Relaxed structures from a DFT study of Al on Hf's site next to N on O's site in HfO2 (P21/c); on the O site with 3 Hf at a mean 2.08 Å

They can include metastable forms, forms that only their symmetry keeps from distorting, and reference structures, such as a clean host or a free molecule. Many lattices were held, and may come from another functional. Learned potentials proposed many of the starting structures, and made any amorphous part.

A supercell with the defect (1 Al, 47 Hf, 1 N and 95 O atoms, charge -1, net moment 1 μB), relaxed in HSE06:
144
Lattice="-4.2489 10.3633 -5.2169 4.2489 10.3633 5.2169 11.0918 -5.1816 -5.2374" pbc="T T T"
Al 7.845 5.244 -8.684
O 6.258 6.43 -8.044
O 6.715 3.86 -7.731
O 6.65 8.995 -7.732
O 8.488 0.892 -7.059
O 8.459 5.967 -6.991
O 3.39 6.071 -7.05
O 8.484 11.23 -7.042
Hf 5.123 4.979 -6.791
Hf 5.089 10.13 -6.764
Hf 7.328 7.515 -6.362
Hf 7.314 2.378 -6.317
Hf 2.193 7.55 -6.302
O 9.032 8.623 -6.05
O 8.959 -1.65 -6.016
O 9.039 3.439 -6.009
O 3.922 3.476 -6.033
O -1.2 8.65 -6.011
O 3.899 8.65 -6.017
O 10.654 -3.738 -5.575
O 5.743 6.45 -5.38
O 5.748 11.629 -5.351
O 10.857 11.654 -5.355
O 5.746 1.259 -5.347
O 10.851 1.256 -5.349
O 0.627 6.434 -5.337
O 10.854 6.442 -5.346
O 0.61 11.613 -5.33
O 6.224 3.933 -5.12
O 1.104 9.107 -5.101
O 6.219 9.114 -5.125
O 8.051 1.71 -4.423
O 2.943 6.889 -4.425
O 8.037 6.91 -4.429
N -2.298 11.912 -4.367
O 2.933 12.079 -4.428
O 8.069 12.096 -4.435
Hf 9.806 -2.439 -4.172
Hf 4.658 2.808 -4.153
Hf 4.662 7.992 -4.152
Hf 9.756 7.989 -4.154
Hf 9.816 13.234 -4.155
Hf 9.767 2.799 -4.141
Hf -0.484 8.01 -4.119
Hf -0.515 13.131 -4.129
Hf 4.649 13.174 -4.149
Hf 6.893 0.2 -3.698
Hf 11.975 0.208 -3.715
Hf 1.751 5.397 -3.694
Hf 6.876 5.401 -3.711
Hf 11.986 5.4 -3.708
Hf 1.76 10.577 -3.693
Hf 6.885 10.596 -3.725
Hf 11.981 10.592 -3.71
Hf 6.875 15.767 -3.702
O 8.594 -0.893 -3.411
O 3.462 4.29 -3.404
O 8.587 4.308 -3.421
O -1.675 9.447 -3.358
O 3.477 9.486 -3.415
O 8.593 9.501 -3.433
O 3.465 14.674 -3.416
O 8.581 14.662 -3.412
O 5.311 1.33 -2.731
O 10.428 1.32 -2.737
O 0.193 6.523 -2.724
O 5.307 6.51 -2.744
O 10.397 6.519 -2.745
O 0.205 11.687 -2.712
O 5.313 11.702 -2.749
O 10.421 11.717 -2.739
O 5.306 16.877 -2.73
O 5.783 -1.343 -2.499
O 5.781 3.844 -2.507
O 10.894 3.841 -2.507
O 0.644 3.85 -2.51
O 0.679 9.029 -2.494
O 5.787 9.027 -2.509
O 10.889 9.037 -2.512
O 0.659 14.209 -2.496
O 5.776 14.218 -2.505
O 2.509 0.868 -1.817
O 7.618 0.868 -1.812
O 2.499 6.048 -1.811
O 12.688 6.049 -1.838
O 7.613 6.051 -1.822
O 2.514 11.243 -1.815
O 7.616 11.24 -1.829
O 2.49 16.44 -1.82
Hf 4.221 -0.219 -1.532
Hf 4.202 4.938 -1.521
Hf -0.905 4.957 -1.52
Hf 9.334 4.967 -1.54
Hf -0.895 10.132 -1.514
Hf 4.225 10.146 -1.538
Hf 9.33 10.155 -1.541
Hf -0.892 15.33 -1.522
Hf 4.206 15.34 -1.535
Hf 1.284 2.327 -1.093
Hf 6.434 2.373 -1.09
Hf 11.577 2.377 -1.087
Hf 6.434 7.548 -1.098
Hf 1.325 7.551 -1.084
Hf 11.553 7.567 -1.095
Hf 1.323 12.736 -1.088
Hf 6.453 12.749 -1.104
Hf 1.325 17.954 -1.074
O 3.018 3.45 -0.779
O 8.152 3.464 -0.813
O 13.289 3.478 -0.815
O 3.042 8.645 -0.803
O 8.146 8.649 -0.816
O 3.034 13.838 -0.808
O 4.889 11.624 -0.151
O 4.868 6.43 -0.126
O 9.976 6.44 -0.127
O 0.244 3.938 0.116
O 5.345 3.913 0.105
O 10.465 3.931 0.102
O 0.246 9.101 0.122
O 5.349 9.103 0.108
O 10.445 9.109 0.105
O 0.23 14.306 0.113
O 5.352 14.289 0.101
O 0.245 19.614 0.179
O 2.072 6.886 0.8
O 7.177 6.893 0.785
O 12.283 6.9 0.782
O 2.071 12.083 0.792
O 7.197 12.075 0.776
O 2.069 17.262 0.791
Hf 3.775 7.998 1.09
Hf 8.894 7.984 1.069
Hf 3.788 13.176 1.071
Hf 5.99 5.393 1.515
Hf 6.016 10.577 1.501
O 2.58 4.267 1.822
O 2.607 9.494 1.808
O 7.724 9.48 1.804
O 2.594 14.666 1.806
O 4.467 11.678 2.423
O 4.427 6.513 2.487
O 4.92 9.032 2.728
Hf 3.362 10.191 3.718
